Relaxed point defects in SrIn2S4 (Cccm)

Each is one defect in a periodic cell, named by the atoms that it adds and removes. Nearby atoms may have rearranged, and its site needn't be the most stable one. Unless it was free, the lattice is the bulk crystal's, which may come from another functional.

S in place of one Sr atom (In16S33Sr7, charge +5, atomic moments summing to 0.6 μB), loosely relaxed in r2SCAN:
56
Lattice="6.5667 10.5256 0 6.5667 -10.5256 0 6.5667 0 -10.6366" pbc="T T T"
S 11.272 -6.404 -10.567
S 18.163 0.487 -10.618
S 11.729 0.832 -10.602
In 16.227 2.154 -10.59
In 13.141 2.993 -10.58
S 11.246 4.515 -10.575
In 9.885 2.361 -10.372
In 13.156 -7.876 -10.287
S 18.101 -1.151 -9.321
S 11.506 -2.625 -8.902
S 14.752 2.661 -8.69
S 8.248 2.579 -8.542
Sr 9.717 -5.137 -8.159
Sr 13.167 -0.028 -8.101
Sr 9.691 5.189 -8.015
S 14.915 -2.628 -7.363
S 11.442 2.591 -7.264
S 8.093 -2.751 -7.241
S 11.777 -8.403 -6.9
S 6.313 0.314 -6.519
S 11.427 -4.667 -5.538
In 13.219 -2.974 -5.535
In 9.638 -2.015 -5.509
S 11.741 -0.909 -5.529
In 9.768 2.377 -5.49
In 9.883 8.075 -5.451
S 14.524 0.712 -5.389
In 13.021 2.783 -5.373
S 11.284 6 -5.411
S 8.354 -6.165 -5.266
In 6.995 -3.772 -5.281
S 8.456 4.465 -5.267
S 7.927 0.599 -5.218
S 5.24 -0.746 -5.107
In 6.178 3.802 -5.073
In 9.808 -8.368 -5.049
S 8.243 7.857 -3.624
S 8.357 -2.708 -3.513
S 11.35 2.441 -3.542
S 4.882 2.659 -3.322
Sr 13.027 -0.115 -2.908
Sr 9.954 -5.232 -2.659
Sr 9.909 5.219 -2.605
Sr 6.554 0.057 -2.489
S 5.032 -2.654 -2.026
S 11.594 -2.687 -2.005
S 8.16 2.674 -1.847
S 8.136 -8.354 -1.6
In 9.818 -2.316 -0.353
S 1.635 -0.463 -0.297
In 3.453 -2.123 -0.199
In 6.683 8.022 -0.185
S 8.494 -4.436 -0.072
In 6.578 -2.925 -0.079
S 8.011 -0.754 -0.086
S 8.42 6.357 -0.066

S in place of one Sr atom (In16S33Sr7, charge -1, atomic moments summing to 0.7 μB), loosely relaxed in r2SCAN:
56
Lattice="6.5667 10.5256 0 6.5667 -10.5256 0 6.5667 0 -10.6366" pbc="T T T"
In 9.842 2.317 -10.61
In 13.186 7.71 -10.576
In 13.275 -7.441 -10.504
In 16.453 -2.407 -10.537
S 11.52 -2.607 -8.798
S 18.094 -0.002 -8.834
S 14.763 2.674 -8.785
S 8.292 2.651 -8.714
S 11.522 7.62 -8.737
Sr 9.835 -5.207 -7.951
Sr 13.177 -0.018 -7.973
Sr 9.838 5.183 -7.924
S 11.467 -7.749 -7.238
S 8.299 -2.689 -7.237
S 14.79 -2.668 -7.191
S 11.52 2.59 -7.117
In 6.595 -2.788 -5.471
In 6.606 2.73 -5.453
In 9.915 -8.149 -5.356
S 8.427 -6.074 -5.278
S 11.291 -4.48 -5.288
In 13.168 -2.952 -5.333
In 9.835 -2.36 -5.339
S 5.105 -0.761 -5.346
S 11.749 -0.829 -5.313
S 8.071 0.701 -5.274
S 14.612 0.796 -5.328
In 13.137 2.89 -5.261
S 8.436 4.383 -5.308
S 11.328 6.082 -5.326
In 9.86 8.173 -5.323
In 9.893 2.278 -5.239
S 8.185 -2.644 -3.502
S 4.986 2.611 -3.51
S 8.22 7.853 -3.467
S 11.53 2.591 -3.371
Sr 9.862 -5.25 -2.663
Sr 13.269 -0.052 -2.702
Sr 6.577 -0.022 -2.712
Sr 9.867 5.3 -2.714
S 4.946 -2.622 -1.895
S 8.173 2.702 -1.895
S 8.201 -7.886 -1.823
S 11.504 -2.561 -1.788
S 1.479 -0.749 -0.071
S 4.748 -6.007 -0.016
S 8.387 -4.502 -0.007
In 6.56 -2.898 -0.032
In 3.322 -2.31 -0.031
S 8.035 -0.816 -0.003
S 5.172 0.786 -0.008
S 11.677 0.923 -0.003
In 9.773 2.516 -0.039
In 6.56 2.924 -0.014
S 4.689 4.456 -0.011
S 8.457 6.087 -0.029

S in place of one In atom (In15S33Sr8, charge +3), loosely relaxed in r2SCAN:
56
Lattice="6.5667 10.5256 0 6.5667 -10.5256 0 6.5667 0 -10.6366" pbc="T T T"
S 7.746 2.677 -9.023
S 11.604 -2.666 -8.786
S 14.718 2.651 -8.785
S 11.632 7.911 -8.801
Sr 9.76 -5.269 -7.879
Sr 6.566 -0.121 -7.851
Sr 13.124 0.009 -7.935
Sr 9.977 5.416 -7.903
S 11.413 -7.917 -7.2
S 8.205 -2.657 -7.171
S 14.856 -2.572 -7.221
S 11.399 2.653 -7.226
S 11.307 -4.464 -5.37
In 13.196 -2.928 -5.405
S 11.732 -0.809 -5.373
S 7.937 0.846 -5.359
S 8.357 4.481 -5.405
In 9.814 -8.148 -5.323
In 9.857 -2.337 -5.349
S 5.167 -0.811 -5.276
S 14.502 0.85 -5.292
In 9.813 2.377 -5.323
In 6.456 2.947 -5.323
In 13.022 2.95 -5.325
S 11.306 6.061 -5.28
In 9.857 8.188 -5.303
S 8.358 -6.043 -5.241
In 6.63 -2.931 -5.241
S 8.208 7.872 -3.477
S 8.293 -2.57 -3.428
S 11.415 2.61 -3.448
S 4.835 2.652 -3.42
Sr 13.131 -0.123 -2.799
Sr 9.759 5.26 -2.768
Sr 9.979 -5.108 -2.747
Sr 6.555 0.01 -2.714
S 5.029 -2.661 -1.866
S 8.144 2.655 -1.863
S 11.631 -2.616 -1.847
S 7.744 -7.846 -1.629
S 6.471 -7.718 -0.006
S 5.302 -6.194 -0.006
S 8.54 -4.417 -0.008
In 6.589 -3.031 -0.012
In 9.993 -2.392 -0.005
In 3.421 -2.266 -0.003
S 1.53 -0.725 -0.006
S 8.258 -0.658 -0.01
S 5.073 0.772 -0.005
S 11.884 1.022 -0.007
In 9.409 1.652 -0.009
In 3.188 2.282 -0.007
In 6.489 2.949 -0.002
S 4.535 4.404 -0.005
S 8.622 6.071 -0.005
In 6.73 7.627 -0.006

S in place of one In atom (In15S33Sr8, charge +1), loosely relaxed in r2SCAN:
56
Lattice="6.5667 10.5256 0 6.5667 -10.5256 0 6.5667 0 -10.6366" pbc="T T T"
In 16.425 -2.408 -10.61
S 18.508 1.173 -10.606
S 13.079 -7.588 -10.532
In 9.798 2.326 -10.453
S 11.508 -2.654 -8.802
S 14.776 2.647 -8.811
S 11.54 7.922 -8.799
S 8.343 2.45 -8.544
Sr 9.853 -5.249 -7.954
Sr 13.133 -0.011 -7.992
Sr 9.841 5.239 -7.965
Sr 6.699 -0.041 -7.914
S 11.497 -7.893 -7.208
S 8.21 -2.665 -7.193
S 14.795 -2.629 -7.225
S 11.537 2.638 -7.213
In 9.869 -8.173 -5.358
In 13.164 -2.934 -5.38
S 11.712 -0.816 -5.362
In 9.859 2.322 -5.402
S 8.402 4.441 -5.352
S 11.273 6.051 -5.356
S 8.417 -6.068 -5.265
S 11.284 -4.473 -5.332
In 6.587 -2.931 -5.311
In 9.833 -2.358 -5.335
S 5.154 -0.806 -5.331
S 7.976 0.783 -5.264
S 14.564 0.798 -5.298
In 6.523 2.893 -5.306
In 13.101 2.91 -5.305
In 9.835 8.187 -5.346
S 8.222 -2.634 -3.46
S 11.445 2.576 -3.485
S 8.199 7.887 -3.491
S 4.867 2.628 -3.441
Sr 9.811 5.277 -2.784
Sr 9.905 -5.182 -2.681
Sr 13.116 -0.071 -2.748
Sr 6.539 -0.026 -2.671
S 4.956 -2.642 -1.905
S 8.16 2.617 -1.915
S 11.498 -2.595 -1.85
S 7.824 -7.832 -1.515
S 4.728 -6.066 -0.188
S 1.452 -0.811 -0.054
In 9.77 2.467 -0.069
S 8.42 -4.491 -0.009
In 6.569 -2.9 -0.029
In 3.341 -2.353 -0.045
S 8.028 -0.788 -0.014
S 5.095 0.773 -0.036
In 6.538 2.878 -0.033
S 4.657 4.43 -0.022
S 8.501 6.032 -0.038
In 6.597 7.596 -0.019

S in place of one In atom (In15S33Sr8, charge +2, atomic moments summing to 0.7 μB), loosely relaxed in r2SCAN:
56
Lattice="6.5667 10.5256 0 6.5667 -10.5256 0 6.5667 0 -10.6366" pbc="T T T"
S 7.944 2.767 -8.992
S 11.57 -2.684 -8.792
S 14.758 2.604 -8.779
S 11.616 7.873 -8.78
Sr 9.801 -5.277 -7.919
Sr 6.515 -0.064 -7.937
Sr 13.085 0.003 -7.934
Sr 9.916 5.398 -7.928
S 11.435 -7.892 -7.207
S 8.203 -2.64 -7.196
S 14.801 -2.582 -7.195
S 11.375 2.646 -7.217
In 9.807 -8.15 -5.351
S 7.922 0.844 -5.363
S 8.355 -6.04 -5.297
S 11.28 -4.455 -5.35
In 6.599 -2.908 -5.301
In 13.164 -2.907 -5.348
In 9.829 -2.335 -5.348
S 5.134 -0.796 -5.312
S 11.701 -0.795 -5.336
S 14.489 0.847 -5.287
In 9.804 2.375 -5.297
In 6.457 2.949 -5.312
In 13.023 2.949 -5.338
S 8.357 4.486 -5.349
S 11.281 6.071 -5.299
In 9.828 8.19 -5.302
S 8.238 -2.582 -3.453
S 8.203 7.889 -3.455
S 4.814 2.644 -3.431
S 11.436 2.634 -3.443
Sr 9.918 -5.13 -2.722
Sr 13.08 -0.064 -2.711
Sr 6.519 0.004 -2.716
Sr 9.8 5.25 -2.727
S 4.997 -2.679 -1.864
S 11.614 -2.652 -1.87
S 8.186 2.607 -1.868
S 7.944 -7.756 -1.654
S 6.629 -7.611 -0.006
S 5.497 -6.03 -0.006
S 8.592 -4.387 -0.008
In 6.591 -3.06 -0.012
In 3.385 -2.295 -0.006
In 10.009 -2.301 -0.006
S 1.489 -0.761 -0.006
S 8.1 -0.747 -0.008
S 11.625 0.59 -0.004
S 5.117 0.807 -0.007
In 9.41 1.53 -0.007
In 3.298 2.385 -0.004
In 6.576 2.974 -0.003
S 4.674 4.482 -0.004
S 8.585 6.039 -0.005
In 6.691 7.6 -0.007

Sr in place of one S atom (In16S31Sr9, charge +2), relaxed in r2SCAN:
56
Lattice="6.5667 10.5256 0 6.5667 -10.5256 0 6.5667 0 -10.6366" pbc="T T T"
In 16.439 -2.383 -10.615
S 8.023 -0.818 -10.599
S 11.599 0.762 -10.631
S 18.335 0.768 -10.63
In 9.658 2.332 -10.575
In 16.478 2.349 -10.621
In 13.412 -7.767 -10.537
S 11.463 -6.126 -10.493
S 14.946 -4.52 -10.441
S 11.528 -2.738 -8.794
S 14.763 2.555 -8.818
S 11.551 7.885 -8.795
Sr 9.373 -5.311 -8.014
Sr 6.455 -0.109 -7.973
Sr 13.126 -0.041 -8.001
Sr 10.406 5.282 -7.962
Sr 13.087 -5.218 -7.933
S 11.572 -7.855 -7.191
S 8.152 -2.65 -7.165
S 11.564 2.578 -7.218
S 14.735 -2.724 -7.122
S 8.411 4.385 -5.616
S 11.33 -4.477 -5.435
S 8.036 0.712 -5.397
S 14.61 0.746 -5.378
In 9.911 2.269 -5.396
In 9.891 -8.182 -5.309
S 8.418 -6.094 -5.315
In 9.824 -2.369 -5.345
S 5.11 -0.821 -5.305
S 11.675 -0.777 -5.304
In 13.146 2.83 -5.269
In 9.825 8.121 -5.264
In 6.592 -2.903 -5.235
In 13.13 -2.816 -5.166
In 6.596 2.767 -5.239
S 11.311 6.037 -5.24
S 11.443 2.601 -3.478
S 8.258 -2.668 -3.423
S 4.955 2.594 -3.438
S 8.23 7.867 -3.375
Sr 9.832 -5.336 -2.656
Sr 6.565 -0.032 -2.646
Sr 13.182 0.043 -2.648
Sr 9.905 5.194 -2.64
S 8.215 -7.918 -2.052
S 4.911 -2.665 -1.905
S 11.443 -2.678 -1.88
S 8.262 2.6 -1.867
In 6.566 -2.875 -0.108
In 6.55 2.799 -0.058
S 8.415 6.024 -0.069
In 6.565 7.617 -0.093
In 3.309 -2.394 -0.02
S 8.008 -0.815 -0.007
S 4.69 4.39 -0.032

Sr in place of one S atom (In16S31Sr9, charge +4), relaxed in r2SCAN:
56
Lattice="6.5667 10.5256 0 6.5667 -10.5256 0 6.5667 0 -10.6366" pbc="T T T"
S 14.905 -4.527 -10.604
In 16.349 2.416 -10.626
S 14.915 6.121 -10.606
In 13.104 7.727 -10.585
S 11.691 0.789 -10.527
In 13.177 2.994 -10.508
S 8.048 -0.664 -10.446
S 11.442 -2.521 -8.796
S 11.417 7.893 -8.774
S 14.813 2.692 -8.699
Sr 9.905 -0.067 -7.954
Sr 13.644 -0.037 -7.96
Sr 9.797 -5.139 -7.945
Sr 5.971 -0.036 -7.926
Sr 9.955 5.378 -7.939
S 11.437 -7.81 -7.164
S 14.827 -2.655 -7.158
S 11.337 2.594 -7.171
S 8.198 -2.507 -7.125
S 11.651 -0.77 -5.455
S 8 0.882 -5.546
S 8.342 -5.984 -5.358
In 13.138 -2.908 -5.363
In 13.076 2.938 -5.379
In 9.795 -8.065 -5.313
S 11.268 -4.462 -5.308
In 6.552 -2.863 -5.255
S 14.541 0.852 -5.287
In 6.502 2.967 -5.34
S 8.349 4.54 -5.33
S 11.274 6.074 -5.272
In 9.824 -2.393 -5.201
S 5.086 -0.765 -5.21
In 9.809 2.507 -5.178
In 9.811 8.174 -5.221
S 8.182 -2.583 -3.386
S 4.857 2.63 -3.409
S 11.538 2.694 -3.401
S 8.118 7.94 -3.427
Sr 9.813 -5.094 -2.707
Sr 13.051 -0.068 -2.733
Sr 6.627 0 -2.642
Sr 9.688 5.363 -2.646
S 8.184 -7.867 -2.141
S 4.918 -2.59 -1.904
S 11.503 -2.582 -1.846
S 8.132 2.664 -1.826
In 3.672 2.373 -0.942
In 6.257 -7.42 -0.797
In 3.266 -2.366 -0.112
S 11.751 0.96 -0.06
S 4.599 -5.91 -0.037
In 6.521 -2.887 -0.025
In 9.816 -2.429 -0.044
S 8.021 -0.801 -0.034
S 4.659 4.463 -0.03

Sr in place of one S atom (In16S31Sr9, charge -2), loosely relaxed in r2SCAN:
56
Lattice="6.5667 10.5256 0 6.5667 -10.5256 0 6.5667 0 -10.6366" pbc="T T T"
In 13.292 -7.423 -10.558
S 15.116 -4.558 -10.623
In 13.458 -2.478 -10.599
In 16.644 -2.469 -10.576
In 10.049 -2.365 -10.62
S 11.574 0.553 -10.634
S 18.431 0.98 -10.607
S 15.181 5.929 -10.633
S 11.896 -5.481 -10.446
S 14.536 2.208 -8.706
S 8.294 2.532 -8.712
S 11.827 7.522 -8.669
S 11.409 -2.584 -8.613
Sr 6.615 -0.069 -8.116
Sr 9.848 5.2 -8.067
Sr 10.002 -5.118 -7.939
Sr 12.717 -0.023 -7.812
S 11.415 -7.84 -7.232
S 14.64 -2.611 -7.242
S 8.268 -2.603 -7.12
S 11.311 2.604 -7.073
S 5.061 -0.809 -5.56
In 9.704 -8.122 -5.463
In 9.778 8.156 -5.476
S 8.292 -6.005 -5.362
In 6.553 -2.917 -5.38
S 7.869 0.806 -5.374
S 11.235 6.054 -5.377
In 13.109 -2.899 -5.262
S 14.42 0.826 -5.276
In 6.425 2.901 -5.292
In 12.997 2.94 -5.288
S 8.283 4.504 -5.27
S 11.237 -4.463 -5.248
In 9.782 -2.357 -5.189
In 9.712 2.396 -5.174
S 11.63 -0.788 -5.105
S 4.69 2.592 -3.544
S 8.269 7.955 -3.529
S 8.085 -2.592 -3.402
S 11.402 2.719 -3.368
Sr 6.043 -0.083 -2.853
Sr 9.931 5.452 -2.723
Sr 9.832 -5.292 -2.562
Sr 13.168 -0.045 -2.509
S 7.773 2.143 -2.114
S 4.86 -2.652 -1.97
S 8.217 -7.938 -1.866
S 11.786 -2.939 -1.942
In 10.055 3.267 -0.18
Sr 9.019 0.427 -0.127
S 1.504 -0.934 -0.005
In 3.262 2.239 -0.009
In 6.575 2.669 -0.045
S 4.777 4.282 -0.007
In 6.693 7.423 -0.005

Sr in place of one S atom (In16S31Sr9, charge +3, atomic moments summing to 0.5 μB), relaxed in r2SCAN:
56
Lattice="6.5667 10.5256 0 6.5667 -10.5256 0 6.5667 0 -10.6366" pbc="T T T"
In 16.429 -2.427 -10.592
S 8.049 -0.767 -10.591
S 14.593 -0.838 -10.63
S 18.335 0.787 -10.622
In 16.441 2.337 -10.59
S 11.386 -6.074 -10.493
S 14.919 -4.567 -10.428
S 11.53 -2.726 -8.792
S 14.756 2.561 -8.78
S 11.551 7.879 -8.784
Sr 9.35 -5.275 -7.978
Sr 13.16 -0.069 -7.967
Sr 13.069 -5.179 -7.904
Sr 6.435 -0.127 -7.935
Sr 10.413 5.285 -7.926
S 11.593 -7.845 -7.195
S 8.136 -2.639 -7.157
S 11.551 2.559 -7.219
S 14.748 -2.723 -7.112
S 8.416 4.384 -5.598
S 11.321 -4.466 -5.436
In 9.818 -2.35 -5.353
S 8.038 0.717 -5.382
In 9.918 2.266 -5.374
In 9.902 -8.189 -5.334
S 8.419 -6.107 -5.283
S 5.113 -0.82 -5.282
S 11.677 -0.777 -5.308
S 14.617 0.744 -5.34
In 13.14 2.822 -5.295
In 6.591 -2.909 -5.214
In 13.133 -2.82 -5.169
In 6.599 2.772 -5.227
S 11.312 6.036 -5.219
In 9.83 8.123 -5.243
S 11.468 2.605 -3.464
S 8.274 -2.667 -3.416
S 4.939 2.592 -3.434
S 8.218 7.864 -3.365
Sr 9.895 -5.266 -2.7
Sr 6.616 -0.052 -2.661
Sr 13.123 -0.032 -2.673
Sr 9.858 5.209 -2.656
S 8.209 -7.915 -2.05
S 4.909 -2.665 -1.907
S 11.45 -2.671 -1.857
S 8.264 2.601 -1.85
In 3.252 2.235 -0.218
In 6.668 -7.689 -0.133
In 6.56 -2.882 -0.112
S 8.406 6.049 -0.053
In 6.578 7.657 -0.068
In 3.315 -2.381 -0.021
S 5.12 0.701 -0.008
In 6.579 2.812 -0.034
S 4.66 4.346 -0.031

Sr in place of one S atom (In16S31Sr9, charge +1, atomic moments summing to 0.6 μB), loosely relaxed in r2SCAN:
56
Lattice="6.5667 10.5256 0 6.5667 -10.5256 0 6.5667 0 -10.6366" pbc="T T T"
In 16.458 -2.381 -10.616
S 8.032 -0.815 -10.599
S 18.281 0.752 -10.635
S 11.288 -6.04 -10.516
In 13.376 -7.687 -10.353
S 14.945 -4.517 -10.446
In 9.704 2.224 -10.373
S 11.541 -2.721 -8.805
S 14.76 2.547 -8.825
S 11.556 7.88 -8.786
Sr 9.368 -5.327 -8.043
Sr 13.072 -5.245 -7.999
Sr 6.458 -0.069 -8.014
Sr 13.136 -0.031 -8.025
Sr 10.402 5.238 -8.02
S 11.538 -7.866 -7.191
S 8.164 -2.649 -7.173
S 11.582 2.57 -7.207
S 14.725 -2.721 -7.138
S 8.402 4.395 -5.632
S 11.334 -4.489 -5.445
S 8.03 0.725 -5.417
In 9.904 2.286 -5.407
In 9.884 -8.185 -5.301
S 8.418 -6.092 -5.298
In 6.591 -2.913 -5.255
In 9.832 -2.391 -5.341
S 5.116 -0.827 -5.33
S 11.674 -0.785 -5.299
S 14.6 0.746 -5.349
In 6.582 2.782 -5.258
S 11.306 6.029 -5.272
In 9.826 8.115 -5.292
In 13.129 -2.824 -5.176
In 13.144 2.835 -5.248
S 11.427 2.61 -3.479
S 8.25 -2.688 -3.431
S 4.96 2.582 -3.441
S 8.239 7.873 -3.392
Sr 6.596 -0.026 -2.666
Sr 9.803 -5.409 -2.584
Sr 13.196 0.103 -2.592
Sr 9.902 5.199 -2.626
S 8.2 -7.917 -1.892
S 4.916 -2.66 -1.917
S 11.437 -2.68 -1.896
S 8.274 2.605 -1.904
In 6.579 -2.849 -0.122
S 5.178 0.707 -0.062
In 6.569 2.797 -0.088
S 4.766 4.415 -0.052
S 8.393 6.047 -0.08
In 6.549 7.625 -0.105
In 3.31 -2.403 -0.026
S 8.042 -0.816 -0.022
In 9.907 2.364 -0.002

Sr in place of one S atom (In16S31Sr9, charge -1, atomic moments summing to 0.6 μB), loosely relaxed in r2SCAN:
56
Lattice="6.5667 10.5256 0 6.5667 -10.5256 0 6.5667 0 -10.6366" pbc="T T T"
In 13.277 -7.483 -10.553
S 15.053 -4.641 -10.616
In 13.421 -2.613 -10.599
In 16.518 -2.6 -10.566
In 10.025 -2.358 -10.619
S 11.616 0.562 -10.63
S 18.413 0.939 -10.605
S 15.14 5.963 -10.633
S 11.898 -5.523 -10.424
S 14.587 2.211 -8.751
S 11.523 -2.586 -8.692
S 8.304 2.512 -8.714
S 11.703 7.642 -8.713
Sr 6.62 -0.03 -8.091
Sr 9.823 5.156 -8.01
Sr 10.028 -5.126 -7.938
Sr 12.751 0.015 -7.788
S 11.435 -7.836 -7.238
S 8.276 -2.6 -7.159
S 14.643 -2.626 -7.219
S 11.323 2.606 -7.066
S 5.06 -0.816 -5.556
In 9.715 -8.12 -5.479
In 9.78 8.146 -5.459
S 8.304 -5.998 -5.376
In 6.563 -2.91 -5.398
S 7.873 0.807 -5.361
S 11.25 6.056 -5.374
S 14.432 0.832 -5.286
In 6.435 2.913 -5.29
In 13.007 2.951 -5.279
S 8.303 4.502 -5.256
S 11.247 -4.453 -5.242
In 13.12 -2.892 -5.238
In 9.783 -2.354 -5.205
In 9.725 2.385 -5.159
S 11.638 -0.791 -5.114
S 4.69 2.605 -3.55
S 8.279 7.954 -3.485
S 8.088 -2.591 -3.422
S 11.42 2.715 -3.358
Sr 6.039 -0.046 -2.882
Sr 9.959 5.437 -2.715
Sr 9.807 -5.325 -2.607
Sr 13.18 -0.002 -2.53
S 7.775 2.165 -2.126
S 8.226 -7.948 -1.857
S 11.648 -2.806 -1.882
S 4.968 -2.663 -1.891
Sr 9.03 0.409 -0.195
In 10.032 3.258 -0.192
In 6.584 2.7 -0.055
S 1.506 -0.907 -0.003
In 3.279 2.236 -0.006
S 4.768 4.301 -0.001
In 6.66 7.488 -0.005

Sr in place of one In atom (In15S32Sr9, charge -1), loosely relaxed in r2SCAN:
56
Lattice="6.5667 10.5256 0 6.5667 -10.5256 0 6.5667 0 -10.6366" pbc="T T T"
S 11.417 -2.638 -8.774
S 14.788 2.59 -8.767
S 11.396 7.908 -8.757
S 8.521 2.48 -8.604
Sr 9.738 -5.258 -7.995
Sr 6.583 0.049 -8.031
Sr 13.138 0.009 -7.979
Sr 9.901 5.19 -8
S 11.522 -7.88 -7.216
S 8.181 -2.626 -7.184
S 14.752 -2.647 -7.196
S 11.631 2.65 -7.149
In 9.935 2.332 -5.37
In 6.626 2.882 -5.396
S 8.48 4.448 -5.359
In 9.935 -8.193 -5.282
S 8.479 -6.078 -5.29
S 11.26 -4.449 -5.334
In 6.565 -2.895 -5.317
In 13.131 -2.897 -5.333
In 9.813 -2.344 -5.314
S 5.127 -0.782 -5.334
S 11.694 -0.783 -5.316
S 8.057 0.766 -5.322
S 14.624 0.766 -5.327
In 13.192 2.882 -5.253
S 11.261 6.076 -5.316
In 9.813 8.182 -5.334
S 8.186 -2.646 -3.453
S 5.063 2.651 -3.502
S 8.182 7.898 -3.466
S 11.522 2.644 -3.433
Sr 6.568 0.01 -2.669
Sr 9.737 5.265 -2.654
Sr 9.899 -5.337 -2.648
Sr 13.149 0.049 -2.62
S 8.52 -8.045 -2.044
S 4.847 -2.636 -1.875
S 11.39 -2.614 -1.893
S 8.216 2.59 -1.88
Sr 6.704 -7.271 -0.007
S 4.357 -5.858 -0.006
S 8.346 -4.518 -0.006
In 6.459 -2.954 -0.007
In 3.206 -2.427 -0.005
In 9.818 -2.306 -0.004
S 7.902 -0.852 -0.006
S 1.388 -0.802 -0.007
S 11.641 0.748 -0.005
S 5.212 0.769 -0.005
In 3.307 2.274 -0.006
In 9.879 2.386 -0.007
In 6.622 2.904 -0.003
S 4.746 4.453 -0.006
S 8.217 6.076 -0.006
In 6.424 7.667 -0.009

In in place of one S atom (In17S31Sr8, charge +1), relaxed in r2SCAN:
56
Lattice="6.5667 10.5256 0 6.5667 -10.5256 0 6.5667 0 -10.6366" pbc="T T T"
S 11.448 -2.642 -8.828
S 8.311 2.619 -8.8
S 14.794 2.692 -8.838
S 11.528 7.923 -8.716
In 16.363 -0.556 -8.54
Sr 9.88 5.344 -8.052
Sr 9.774 -5.226 -7.978
Sr 6.743 0.009 -7.972
Sr 12.949 0.044 -7.914
S 11.489 -7.882 -7.239
S 14.707 -2.67 -7.18
S 8.232 -2.606 -7.174
S 11.488 2.662 -7.194
In 9.86 -8.16 -5.372
In 6.544 -2.894 -5.389
S 5.079 -0.794 -5.375
S 14.541 0.814 -5.355
In 6.538 2.951 -5.379
S 8.411 4.505 -5.372
S 8.413 -6.047 -5.33
S 11.243 -4.465 -5.343
In 13.101 -2.904 -5.259
In 9.808 -2.354 -5.279
S 11.667 -0.785 -5.316
S 7.989 0.833 -5.318
In 9.859 2.401 -5.323
In 13.105 2.931 -5.314
S 11.26 6.056 -5.322
In 9.794 8.131 -5.303
S 4.924 2.638 -3.502
S 11.483 2.657 -3.452
S 8.141 -2.593 -3.445
S 8.19 7.909 -3.44
Sr 6.44 0.023 -2.77
Sr 9.865 -5.271 -2.688
Sr 13.113 0 -2.693
Sr 9.764 5.287 -2.706
S 11.461 -2.639 -1.978
S 8.282 -7.95 -1.899
S 4.871 -2.635 -1.89
S 8.249 2.618 -1.913
In 9.341 -1.937 -0.624
S 8.409 -4.441 -0.08
In 9.848 2.385 -0.052
In 6.627 3.012 -0.064
In 6.707 -7.606 -0.023
S 4.829 -6.006 -0.028
In 6.153 -3.683 -0.044
In 3.209 -2.328 -0.038
S 1.361 -0.773 -0.038
S 5.294 0.798 -0.036
S 11.739 0.871 -0.015
In 3.359 2.322 -0.042
S 4.711 4.491 -0.05
S 8.333 6.092 -0.026
In 6.392 7.648 -0.05

In in place of one S atom (In17S31Sr8, charge +3), relaxed in r2SCAN:
56
Lattice="6.5667 10.5256 0 6.5667 -10.5256 0 6.5667 0 -10.6366" pbc="T T T"
In 16.405 -2.28 -10.629
In 14.837 0.167 -10.634
S 14.924 2.243 -8.886
S 11.438 -2.646 -8.788
S 8.415 2.511 -8.774
S 11.441 7.89 -8.775
Sr 6.612 -0.013 -7.976
Sr 9.834 5.256 -7.943
Sr 9.884 -5.159 -7.847
Sr 12.765 -0.023 -7.664
S 11.47 -7.833 -7.244
S 8.219 -2.604 -7.169
S 14.607 -2.59 -7.243
S 11.476 2.668 -7.148
S 5.028 -0.78 -5.504
In 9.846 -8.156 -5.371
In 6.525 -2.883 -5.383
In 6.519 2.954 -5.378
S 11.223 6.098 -5.386
In 9.733 8.189 -5.45
S 8.401 -6.037 -5.333
S 11.224 -4.43 -5.255
In 13.093 -2.887 -5.26
S 7.955 0.837 -5.33
S 14.519 0.832 -5.318
In 9.846 2.375 -5.268
In 13.09 2.954 -5.265
S 8.395 4.491 -5.299
In 9.732 -2.342 -5.198
S 11.593 -0.786 -5.14
S 4.91 2.665 -3.492
S 8.224 7.928 -3.477
S 8.041 -2.583 -3.403
S 11.474 2.696 -3.399
Sr 6.206 -0.021 -2.979
Sr 9.888 5.371 -2.797
Sr 9.832 -5.266 -2.694
Sr 13.172 -0.015 -2.667
S 8.412 -8.017 -1.868
S 4.871 -2.644 -1.855
S 11.43 -2.627 -1.86
S 8.358 2.227 -1.762
In 6.835 -7.706 -0.002
S 5.05 -5.954 -0.003
S 8.454 -4.388 0
In 6.216 -3.552 -0.004
In 3.213 -2.398 -0.003
S 1.353 -0.891 -0.003
S 5.493 0.697 -0.005
S 11.777 0.851 -0.002
In 3.469 2.257 -0.003
In 10.137 2.626 -0.005
In 6.727 3.048 -0.01
S 4.785 4.437 -0.005
S 8.387 5.907 -0.007
In 6.485 7.504 -0.005

In in place of one S atom (In17S31Sr8, charge -1), relaxed in r2SCAN:
56
Lattice="6.5667 10.5256 0 6.5667 -10.5256 0 6.5667 0 -10.6366" pbc="T T T"
S 15.034 -4.429 -10.609
S 7.882 -0.882 -10.59
In 13.278 -7.997 -10.416
In 9.768 2.472 -10.058
S 11.5 -2.65 -8.798
S 14.789 2.621 -8.806
S 11.494 7.897 -8.775
In 13.188 -5.856 -8.443
Sr 9.709 -5.289 -8.008
Sr 6.403 -0.092 -8.042
Sr 13.125 0.024 -8.047
Sr 10.136 5.32 -8.033
S 8.194 -2.662 -7.156
S 14.81 -2.638 -7.184
S 11.574 2.641 -7.174
S 11.458 -7.984 -7.143
S 8.02 0.761 -5.433
S 8.447 4.405 -5.423
S 8.434 -6.081 -5.269
S 11.279 -4.509 -5.331
In 6.598 -2.905 -5.268
In 13.153 -2.94 -5.348
In 9.846 -2.4 -5.296
S 5.136 -0.808 -5.301
S 11.715 -0.829 -5.339
S 14.582 0.742 -5.325
In 9.907 2.312 -5.35
In 6.569 2.842 -5.285
S 11.302 6.051 -5.293
In 9.828 8.159 -5.297
In 9.857 -8.196 -5.223
In 13.146 2.86 -5.247
S 8.198 7.836 -3.457
S 8.223 -2.641 -3.419
S 4.971 2.607 -3.424
S 11.468 2.579 -3.445
Sr 6.563 0.009 -2.625
Sr 13.21 0.008 -2.613
Sr 9.883 5.222 -2.641
Sr 9.821 -5.394 -2.545
S 4.911 -2.61 -1.878
S 11.477 -2.647 -1.939
S 8.229 2.631 -1.929
S 8.267 -8.002 -1.795
In 9.935 -2.204 -0.055
S 11.465 0.541 -0.093
In 6.58 2.904 -0.058
In 6.457 7.325 -0.061
S 4.721 -6.134 -0.038
In 6.562 -2.892 -0.043
In 3.278 -2.297 -0.002
S 7.98 -0.793 -0.015
S 5.181 0.848 -0.046
In 9.847 2.334 -0.044
S 5.053 4.775 -0.049
S 8.512 6.062 -0.028
